Relaxed structures from a DFT study of these cases:
- MoO2Cl2 adsorbed on a full inhibitor layer of ethanethiol (bound by EtSH → C2H5S* + ½ H2; 5.0 per nm²) on bare TiN(100)
- the reaction MoO2Cl2 → MoO2Cl* + Cl* at a full inhibitor layer of ethanethiol (bound by EtSH → C2H5S* + ½ H2; 5.0 per nm²) on bare TiN(100)
- the reaction [C2H5S]* + MoO2Cl2 → Cl* + [C2H5S]MoO2Cl at a full inhibitor layer of ethanethiol (bound by EtSH → C2H5S* + ½ H2; 5.0 per nm²) on bare TiN(100)
- MoO2Cl2 adsorbed on a full inhibitor layer of ethanethiol (bound by EtSH → C2H5S* + ½ H2; 5.0 per nm²), less one molecule per cell, on bare TiN(100)
- the reaction MoO2Cl2 → MoO2Cl* + Cl* at a full inhibitor layer of ethanethiol (bound by EtSH → C2H5S* + ½ H2; 5.0 per nm²), less one molecule per cell, on bare TiN(100)

They can include metastable forms and reference structures, such as a clean host or a free molecule. Learned potentials proposed many of the starting structures, and made any amorphous part.

A slab (C16Cl2H40MoN80O2S8Ti80), relaxed in r2SCAN+rVV10 with the first 80 atoms held:
229
Lattice="13.3585 0 0 0 13.3585 0 0 0 25" pbc="T T F"
N 0 0 6
N 6.679 0 6
Ti 4.676 0.668 6
Ti 11.355 0.668 6
N 2.672 1.336 6
N 9.351 1.336 6
Ti 0.668 2.004 6
Ti 7.347 2.004 6
N 5.343 2.672 6
N 12.023 2.672 6
Ti 3.34 3.34 6
Ti 10.019 3.34 6
N 1.336 4.008 6
N 8.015 4.008 6
Ti 6.011 4.676 6
Ti 12.691 4.676 6
N 4.008 5.343 6
N 10.687 5.343 6
Ti 2.004 6.011 6
Ti 8.683 6.011 6
N 0 6.679 6
N 6.679 6.679 6
Ti 4.676 7.347 6
Ti 11.355 7.347 6
N 2.672 8.015 6
N 9.351 8.015 6
Ti 0.668 8.683 6
Ti 7.347 8.683 6
N 5.343 9.351 6
N 12.023 9.351 6
Ti 3.34 10.019 6
Ti 10.019 10.019 6
N 1.336 10.687 6
N 8.015 10.687 6
Ti 6.011 11.355 6
Ti 12.691 11.355 6
N 4.008 12.023 6
N 10.687 12.023 6
Ti 2.004 12.691 6
Ti 8.683 12.691 6
Ti 0 0 8.112
Ti 6.679 0 8.112
N 4.676 0.668 8.112
N 11.355 0.668 8.112
Ti 2.672 1.336 8.112
Ti 9.351 1.336 8.112
N 0.668 2.004 8.112
N 7.347 2.004 8.112
Ti 5.343 2.672 8.112
Ti 12.023 2.672 8.112
N 3.34 3.34 8.112
N 10.019 3.34 8.112
Ti 1.336 4.008 8.112
Ti 8.015 4.008 8.112
N 6.011 4.676 8.112
N 12.691 4.676 8.112
Ti 4.008 5.343 8.112
Ti 10.687 5.343 8.112
N 2.004 6.011 8.112
N 8.683 6.011 8.112
Ti 0 6.679 8.112
Ti 6.679 6.679 8.112
N 4.676 7.347 8.112
N 11.355 7.347 8.112
Ti 2.672 8.015 8.112
Ti 9.351 8.015 8.112
N 0.668 8.683 8.112
N 7.347 8.683 8.112
Ti 5.343 9.351 8.112
Ti 12.023 9.351 8.112
N 3.34 10.019 8.112
N 10.019 10.019 8.112
Ti 1.336 10.687 8.112
Ti 8.015 10.687 8.112
N 6.011 11.355 8.112
N 12.691 11.355 8.112
Ti 4.008 12.023 8.112
Ti 10.687 12.023 8.112
N 2.004 12.691 8.112
N 8.683 12.691 8.112
Ti 4.706 0.669 10.216
Ti 11.324 0.672 10.229
N 2.678 1.341 10.224
Ti 0.657 2.029 10.174
Ti 3.353 3.389 10.207
N 1.322 4.012 10.245
Ti 6.007 4.69 10.247
Ti 12.66 4.684 10.217
Ti 2.021 5.995 10.222
Ti 8.67 5.975 10.232
N 0.001 6.685 10.247
N 6.687 6.682 10.244
Ti 4.674 7.292 10.224
Ti 11.345 7.349 10.243
N 9.35 8.012 10.247
Ti 7.356 8.684 10.214
Ti 3.349 9.997 10.218
Ti 10.01 10.044 10.229
Ti 12.697 11.321 10.214
Ti 6.02 11.386 10.228
Ti 2.034 12.656 10.185
N 13.356 13.353 10.222
N 6.68 0.013 10.281
N 9.347 1.338 10.276
Ti 7.359 2.015 10.308
N 5.346 2.681 10.271
N 12.017 2.674 10.275
Ti 10.014 3.345 10.262
N 8.012 4.004 10.277
N 4.007 5.345 10.258
N 10.678 5.349 10.255
N 2.675 8.002 10.251
Ti 0.678 8.696 10.256
N 5.351 9.343 10.254
N 12.022 9.346 10.275
N 1.353 10.677 10.261
N 8.01 10.693 10.257
N 4.019 12.016 10.257
N 10.692 12.022 10.286
Ti 8.67 12.698 10.257
Ti 2.65 1.311 12.191
N 0.696 1.939 12.191
Ti 13.336 6.701 12.241
Ti 9.352 8.022 12.243
Ti 5.364 9.354 12.248
N 1.989 12.733 12.232
Ti 0.004 13.346 12.18
N 4.631 0.686 12.314
N 11.445 0.657 12.324
N 3.268 3.353 12.265
Ti 1.311 3.997 12.346
N 5.997 4.72 12.284
N 12.68 4.721 12.251
N 1.965 5.957 12.294
N 8.664 6.018 12.326
N 4.698 7.325 12.264
N 7.368 8.704 12.253
N 3.383 9.948 12.269
N 9.968 9.999 12.265
Ti 1.415 10.689 12.345
N 5.978 11.361 12.342
N 12.775 11.382 12.257
N 8.693 12.65 12.299
N 7.332 2.017 12.38
Ti 12.105 2.696 12.367
Ti 5.22 2.755 12.351
N 10.052 3.341 12.351
N 11.354 7.365 12.385
Ti 2.683 7.991 12.357
N 0.682 8.684 12.442
Ti 12.053 9.381 12.393
Ti 3.988 12.028 12.379
Ti 10.711 11.952 12.409
Ti 6.637 0.009 12.513
Ti 9.415 1.313 12.477
Ti 10.689 5.334 12.503
Ti 6.659 6.695 12.453
Ti 7.995 10.698 12.495
Ti 8.014 4.014 12.588
Ti 3.954 5.38 12.783
O 6.481 0.446 14.382
O 7.795 3.703 14.384
Mo 7.705 1.809 14.523
S 11.287 10.532 14.539
S 2.834 11.698 14.549
H 2.179 1.874 14.629
S 0.226 3.318 14.553
S 4.29 3.716 14.623
S 3.294 7.104 14.597
H 8.653 8.25 14.614
S 9.69 0.633 14.802
H 0.667 0.946 14.799
S 10.66 5.034 14.828
S 6.498 7.19 14.765
Cl 7.818 10.742 14.764
H 13.349 11.76 14.766
H 0.93 6.95 14.867
H 4.493 9.973 14.913
C 1.189 1.86 15.108
H 8.77 6.534 15.124
C 8.222 7.468 15.266
H 1.732 5.482 15.432
H 12.509 6.461 15.385
H 10.989 7.351 15.425
H 0.589 9.443 15.402
H 11.848 1.2 15.525
C 1.776 6.573 15.453
C 12.704 11.202 15.455
C 3.878 10.598 15.569
C 11.468 6.41 15.708
H 6.218 4.592 15.776
C 10.878 1.345 16.008
H 5.387 12.102 15.967
H 10.697 2.419 16.074
C 5.285 4.133 16.095
H 3.216 9.918 16.109
C 0.139 10.11 16.142
H 12.306 11.913 16.182
H 5.518 3.162 16.529
C 4.749 11.407 16.515
C 1.399 1.862 16.61
H 4.454 6.021 16.725
C 8.292 7.947 16.706
H 0.945 10.542 16.741
H 12.859 9.513 16.796
H 1.951 0.966 16.906
Cl 7.668 1.935 16.885
H 1.976 2.738 16.909
C 1.704 7.103 16.875
H 1.79 8.189 16.902
H 7.662 8.823 16.853
H 9.317 8.222 16.966
H 0.445 1.884 17.139
C 4.555 5.002 17.096
H 5.392 10.736 17.088
C 11.39 6.171 17.207
H 4.136 11.981 17.212
H 10.844 12.918 17.241
H 3.565 4.605 17.331
H 0.749 6.825 17.324
C 10.801 0.644 17.351
H 7.96 7.157 17.383
H 11.953 5.277 17.482
H 10.356 6.028 17.523
H 2.501 6.688 17.488
H 11.799 7.024 17.755
H 9.873 0.892 17.861
H 11.64 0.962 17.974
H 5.134 5.035 18.023
